Relaxed point defects in YLa4Au2Bi (C2/m)

Each is one defect in a periodic cell, named by the atoms that it adds and removes. Nearby atoms may have rearranged, and its site needn't be the most stable one. Unless it was free, the lattice is the bulk crystal's, which may come from another functional.

One Bi vacancy (Au16Bi7La32Y8), relaxed in r2SCAN+rVV10:
63
Lattice="-12.0237 0 -0.0055 -0.0068 0 -13.721 -18.0321 -11.6856 6.8522" pbc="T T T"
Au -4.301 -0.04 -13.546
Y -10.143 -0.046 -11.776
La -6.027 -1.968 -11.704
La -1.825 -0.077 -11.617
Bi -15.035 -3.251 -10.298
Bi -9.023 -3.021 -10.295
La -4.197 -0.077 -8.967
La -12.018 -1.968 -8.886
La -18.104 -4.252 -8.771
Y -7.903 -0.046 -8.814
La -18.203 -7.748 -8.678
La -10.07 -6.044 -8.674
Y -13.745 -5.897 -8.705
Au -6.048 -1.552 -6.954
Au -1.721 -0.04 -7.038
La -15.02 -8.739 -6.858
La -15.123 -2.916 -6.925
Au -25.759 -11.677 -6.813
Au -16.299 -5.857 -6.768
Au -12.019 -4.268 -6.814
La -9.057 -2.857 -6.822
Au -18.031 -10.12 -6.64
Au -11.997 -7.386 -6.613
Au -19.821 -5.851 -6.551
La -21.079 -8.904 -5.585
La -18.044 -3.903 -4.89
La -12.097 -1.692 -4.935
La -24.116 -9.93 -4.811
La -18.023 -7.638 -4.786
La -13.877 -5.744 -4.818
Y -10.229 -5.686 -4.825
Bi -15.031 -8.848 -3.437
Bi -9.019 -2.81 -3.434
Bi -15.031 -2.607 -3.437
La -17.97 -9.93 -2.068
La -12.039 -7.638 -2.088
La -16.186 -5.744 -2.056
Y -19.833 -5.686 -2.049
La -12.018 -3.903 -1.984
La -5.942 -1.692 -1.934
La -21.007 -8.904 -1.294
Au -18.066 -7.386 -0.261
Au -10.242 -5.851 -0.323
Au -24.055 -10.12 -0.24
Au -28.351 -11.677 -0.072
Au -13.763 -5.857 -0.106
Au -18.043 -4.268 -0.06
La -15.043 -8.739 -0.017
La -8.982 -2.857 -0.047
La -14.939 -2.916 0.05
Au -11.991 -1.552 0.086
Y -22.143 -11.481 1.713
La -18.204 -9.783 1.805
La -23.884 -7.748 1.798
La -19.992 -6.044 1.8
Y -16.317 -5.897 1.831
La -25.808 -11.569 1.918
La -11.959 -4.252 1.897
Bi -21.04 -8.907 3.421
Bi -15.028 -8.595 3.423
La -28.295 -11.569 4.918
La -23.875 -9.783 5.036
Y -19.936 -11.481 5.128
